Relaxed surfaces of LiNiPt2O6 (C2/m)

Miller indices refer to the conventional cell with roughly a = 5.4 Å, b = 9.2 Å, c = 5.2 Å, beta = 109.3°. A slab's termination, or an adsorbate's site, needn't be the most stable one. Unless it was free, the lattice is the bulk crystal's, which may come from another functional.

A (001) slab (4 Li, 4 Ni, 24 O and 8 Pt atoms), relaxed in r2SCAN with the first 21 atoms held:
40
Lattice="5.2246 0 0 0.1761 9.1487 0 0 0 23.8357" pbc="T T F"
Li 1.735 2.925 6.171
O 0.854 1.444 7.193
O 3.512 5.952 7.247
O 3.341 2.909 7.294
O 0.935 4.328 7.292
O 0.837 7.476 7.321
O 3.615 8.919 7.324
Pt 2.536 1.314 8.275
Pt 5.161 2.858 8.271
Ni 2.587 4.389 8.276
Pt 5.224 5.908 8.251
Pt 2.638 7.426 8.255
Ni 5.278 8.934 8.254
O 4.353 1.273 9.218
O 4.236 4.426 9.218
O 1.828 5.848 9.218
O 1.712 9 9.218
O 1.624 2.751 9.313
O 4.324 7.325 9.313
Li 0.746 1.263 10.668
Li 3.446 5.837 10.668
O 2.592 4.35 12.01
O 5.247 8.927 12.038
O 2.368 1.251 12.119
O 5.174 2.68 12.108
O 5.07 5.836 12.118
O 2.659 7.257 12.128
Pt 4.189 1.201 13.09
Ni 1.607 2.715 13.053
Pt 4.264 4.248 13.062
Pt 1.665 5.787 13.057
Ni 4.317 7.32 13.088
Pt 1.726 8.828 13.085
O 3.259 2.783 14.043
O 0.861 4.19 14.035
O 0.757 7.327 14.014
O 3.527 8.781 14.022
O 0.679 1.159 14.088
O 3.345 5.659 14.143
Li 2.462 4.18 15.163

A (001) slab with O added as an adsorbate (8 Li, 8 Ni, 49 O and 16 Pt atoms), relaxed in r2SCAN with the first 42 atoms held:
81
Lattice="-5.0486 9.1487 0 -10.4493 0 0 0 0 23.8357" pbc="T T F"
Li -8.714 2.925 6.171
Li -3.489 2.925 6.171
O -9.596 1.444 7.193
O -4.371 1.444 7.193
O -12.162 5.952 7.247
O -6.937 5.952 7.247
O -7.108 2.909 7.294
O -1.883 2.909 7.294
O -9.514 4.328 7.292
O -4.29 4.328 7.292
O -9.613 7.476 7.321
O -4.388 7.476 7.321
O -12.059 8.919 7.324
O -6.835 8.919 7.324
Pt -7.913 1.314 8.275
Pt -2.689 1.314 8.275
Pt -10.513 2.858 8.271
Pt -5.288 2.858 8.271
Ni -7.862 4.389 8.276
Ni -2.637 4.389 8.276
Pt -10.45 5.908 8.251
Pt -5.225 5.908 8.251
Pt -13.036 7.426 8.255
Pt -7.812 7.426 8.255
Ni -10.396 8.934 8.254
Ni -5.172 8.934 8.254
O -6.096 1.273 9.218
O -0.872 1.273 9.218
O -11.438 4.426 9.218
O -6.213 4.426 9.218
O -8.621 5.848 9.218
O -3.396 5.848 9.218
O -13.962 9 9.218
O -8.737 9 9.218
O -8.825 2.751 9.313
O -3.601 2.751 9.313
O -11.35 7.325 9.313
O -6.125 7.325 9.313
Li -9.704 1.263 10.668
Li -4.479 1.263 10.668
Li -12.228 5.837 10.668
Li -7.003 5.837 10.668
O -7.995 1.086 12.02
O -2.683 4.295 11.992
O -10.394 8.879 12.032
O -5.208 8.881 12.025
O -5.295 2.626 12.124
O -10.484 2.674 12.079
O -8.019 4.177 12.145
O -10.61 5.825 12.102
O -13.044 7.178 12.137
O -2.839 1.239 12.162
O -5.428 5.765 12.16
O -7.79 7.177 12.156
Ni -8.831 2.63 13.025
Pt -11.449 4.223 13.013
Pt -13.936 8.764 13.048
Pt -6.256 1.131 13.084
Pt -1.022 1.179 13.08
Ni -3.632 2.688 13.106
Pt -6.235 4.168 13.098
Pt -3.597 5.716 13.086
Pt -8.823 5.753 13.116
Ni -11.366 7.275 13.081
Ni -6.139 7.27 13.116
Pt -8.71 8.795 13.096
O -9.671 1.193 13.984
O -1.921 2.77 14.048
O -4.437 4.14 14.017
O -9.691 7.316 14.02
O -4.484 7.286 14.028
O -12.15 8.709 14.005
O -6.901 8.762 14.03
O -4.541 1.116 14.102
O -7.227 2.665 14.059
O -9.729 4.217 14.11
O -12.332 5.621 14.118
O -7.151 5.57 14.2
Li -7.948 4.12 15.43
Li -11.826 4.237 15.529
O -9.879 4.309 15.544

A (001) slab with O added as an adsorbate (8 Li, 8 Ni, 49 O and 16 Pt atoms), relaxed in r2SCAN with the first 42 atoms held:
81
Lattice="-5.0486 9.1487 0 -10.4493 0 0 0 0 23.8357" pbc="T T F"
Li -8.714 2.925 6.171
Li -3.489 2.925 6.171
O -9.596 1.444 7.193
O -4.371 1.444 7.193
O -12.162 5.952 7.247
O -6.937 5.952 7.247
O -7.108 2.909 7.294
O -1.883 2.909 7.294
O -9.514 4.328 7.292
O -4.29 4.328 7.292
O -9.613 7.476 7.321
O -4.388 7.476 7.321
O -12.059 8.919 7.324
O -6.835 8.919 7.324
Pt -7.913 1.314 8.275
Pt -2.689 1.314 8.275
Pt -10.513 2.858 8.271
Pt -5.288 2.858 8.271
Ni -7.862 4.389 8.276
Ni -2.637 4.389 8.276
Pt -10.45 5.908 8.251
Pt -5.225 5.908 8.251
Pt -13.036 7.426 8.255
Pt -7.812 7.426 8.255
Ni -10.396 8.934 8.254
Ni -5.172 8.934 8.254
O -6.096 1.273 9.218
O -0.872 1.273 9.218
O -11.438 4.426 9.218
O -6.213 4.426 9.218
O -8.621 5.848 9.218
O -3.396 5.848 9.218
O -13.962 9 9.218
O -8.737 9 9.218
O -8.825 2.751 9.313
O -3.601 2.751 9.313
O -11.35 7.325 9.313
O -6.125 7.325 9.313
Li -9.704 1.263 10.668
Li -4.479 1.263 10.668
Li -12.228 5.837 10.668
Li -7.003 5.837 10.668
O -7.835 4.401 12.033
O -2.621 4.388 12.009
O -10.398 8.954 12.036
O -5.183 8.966 12.029
O -8.059 1.283 12.095
O -2.84 1.284 12.121
O -10.488 2.718 12.088
O -5.268 2.722 12.113
O -10.572 5.864 12.134
O -5.37 5.878 12.14
O -12.995 7.29 12.128
O -7.765 7.286 12.157
Ni -8.824 2.751 13.024
Pt -6.244 1.231 13.079
Pt -1.017 1.243 13.083
Ni -3.601 2.749 13.052
Pt -11.395 4.277 13.06
Pt -6.169 4.279 13.092
Pt -8.769 5.817 13.098
Pt -3.541 5.822 13.063
Ni -11.338 7.352 13.092
Ni -6.091 7.393 13.083
Pt -13.923 8.867 13.074
Pt -8.704 8.862 13.096
O -7.186 2.793 14.028
O -1.948 2.816 14.038
O -9.583 4.199 14.031
O -4.336 4.217 14.037
O -9.686 7.37 14.029
O -4.439 7.377 14.015
O -12.132 8.818 14.014
O -6.896 8.83 14.026
O -9.743 1.207 14.073
O -4.534 1.197 14.084
O -12.309 5.688 14.142
O -7.051 5.743 14.183
Li -2.76 4.221 15.194
Li -8.186 3.79 15.412
O -7.229 5.402 15.514

A (001) slab with O added as an adsorbate (8 Li, 8 Ni, 49 O and 16 Pt atoms), relaxed in r2SCAN with the first 42 atoms held:
81
Lattice="-5.0486 9.1487 0 -10.4493 0 0 0 0 23.8357" pbc="T T F"
Li -8.714 2.925 6.171
Li -3.489 2.925 6.171
O -9.596 1.444 7.193
O -4.371 1.444 7.193
O -12.162 5.952 7.247
O -6.937 5.952 7.247
O -7.108 2.909 7.294
O -1.883 2.909 7.294
O -9.514 4.328 7.292
O -4.29 4.328 7.292
O -9.613 7.476 7.321
O -4.388 7.476 7.321
O -12.059 8.919 7.324
O -6.835 8.919 7.324
Pt -7.913 1.314 8.275
Pt -2.689 1.314 8.275
Pt -10.513 2.858 8.271
Pt -5.288 2.858 8.271
Ni -7.862 4.389 8.276
Ni -2.637 4.389 8.276
Pt -10.45 5.908 8.251
Pt -5.225 5.908 8.251
Pt -13.036 7.426 8.255
Pt -7.812 7.426 8.255
Ni -10.396 8.934 8.254
Ni -5.172 8.934 8.254
O -6.096 1.273 9.218
O -0.872 1.273 9.218
O -11.438 4.426 9.218
O -6.213 4.426 9.218
O -8.621 5.848 9.218
O -3.396 5.848 9.218
O -13.962 9 9.218
O -8.737 9 9.218
O -8.825 2.751 9.313
O -3.601 2.751 9.313
O -11.35 7.325 9.313
O -6.125 7.325 9.313
Li -9.704 1.263 10.668
Li -4.479 1.263 10.668
Li -12.228 5.837 10.668
Li -7.003 5.837 10.668
O -8.044 1.089 12.047
O -2.826 1.124 12.045
O -10.445 8.912 12.015
O -5.21 8.867 12.005
O -10.563 2.697 12.132
O -8.09 4.195 12.128
O -5.498 5.781 12.123
O -13.071 7.182 12.132
O -7.88 7.18 12.132
O -5.336 2.71 12.155
O -2.829 4.173 12.162
O -10.69 5.772 12.189
Pt -1.077 1.16 13.05
Ni -6.187 7.321 13.022
Pt -6.301 1.16 13.077
Ni -8.918 2.674 13.052
Ni -3.673 2.686 13.117
Pt -6.306 4.199 13.095
Pt -8.914 5.738 13.14
Pt -3.657 5.733 13.095
Ni -11.43 7.267 13.116
Pt -13.969 8.778 13.066
Pt -8.758 8.792 13.06
Pt -11.528 4.194 13.161
O -9.73 1.196 14.005
O -4.507 1.199 14.023
O -2.017 2.64 14.042
O -9.767 7.327 14.034
O -4.564 7.28 14.039
O -12.178 8.743 14.014
O -6.944 8.733 13.983
O -7.289 2.687 14.054
O -12.428 5.67 14.141
O -9.772 4.25 14.172
O -4.615 4.335 14.165
O -7.159 5.68 14.168
Li -8.319 3.809 15.435
Li -5.254 5.748 15.432
O -7.162 5.352 15.569

A (001) slab (8 Li, 8 Ni, 48 O and 16 Pt atoms), relaxed in r2SCAN with the first 42 atoms held:
80
Lattice="-5.0486 9.1487 0 -10.4493 0 0 0 0 23.8357" pbc="T T F"
Li -8.714 2.925 6.171
Li -3.489 2.925 6.171
O -9.596 1.444 7.193
O -4.371 1.444 7.193
O -12.162 5.952 7.247
O -6.937 5.952 7.247
O -7.108 2.909 7.294
O -1.883 2.909 7.294
O -9.514 4.328 7.292
O -4.29 4.328 7.292
O -9.613 7.476 7.321
O -4.388 7.476 7.321
O -12.059 8.919 7.324
O -6.835 8.919 7.324
Pt -7.913 1.314 8.275
Pt -2.689 1.314 8.275
Pt -10.513 2.858 8.271
Pt -5.288 2.858 8.271
Ni -7.862 4.389 8.276
Ni -2.637 4.389 8.276
Pt -10.45 5.908 8.251
Pt -5.225 5.908 8.251
Pt -13.036 7.426 8.255
Pt -7.812 7.426 8.255
Ni -10.396 8.934 8.254
Ni -5.172 8.934 8.254
O -6.096 1.273 9.218
O -0.872 1.273 9.218
O -11.438 4.426 9.218
O -6.213 4.426 9.218
O -8.621 5.848 9.218
O -3.396 5.848 9.218
O -13.962 9 9.218
O -8.737 9 9.218
O -8.825 2.751 9.313
O -3.601 2.751 9.313
O -11.35 7.325 9.313
O -6.125 7.325 9.313
Li -9.704 1.263 10.668
Li -4.479 1.263 10.668
Li -12.228 5.837 10.668
Li -7.003 5.837 10.668
O -7.82 4.372 12.02
O -2.594 4.372 12.019
O -10.391 8.949 12.045
O -5.168 8.946 12.046
O -8.046 1.271 12.129
O -2.822 1.273 12.129
O -10.467 2.698 12.117
O -5.241 2.698 12.118
O -10.566 5.855 12.129
O -5.341 5.854 12.13
O -12.983 7.274 12.136
O -7.757 7.275 12.138
Pt -6.226 1.22 13.101
Pt -1.001 1.219 13.101
Ni -8.806 2.732 13.063
Ni -3.581 2.734 13.062
Pt -11.372 4.267 13.072
Pt -6.149 4.267 13.074
Pt -8.749 5.806 13.069
Pt -3.524 5.805 13.069
Ni -11.324 7.338 13.097
Ni -6.098 7.338 13.098
Pt -13.914 8.846 13.092
Pt -8.689 8.847 13.093
O -9.551 4.207 14.046
O -4.327 4.206 14.044
O -9.657 7.348 14.024
O -4.433 7.347 14.023
O -12.114 8.799 14.029
O -6.889 8.8 14.031
O -9.736 1.177 14.098
O -4.511 1.177 14.099
O -7.152 2.803 14.054
O -1.928 2.803 14.054
O -12.292 5.678 14.154
O -7.067 5.678 14.154
Li -7.941 4.195 15.176
Li -2.716 4.19 15.174
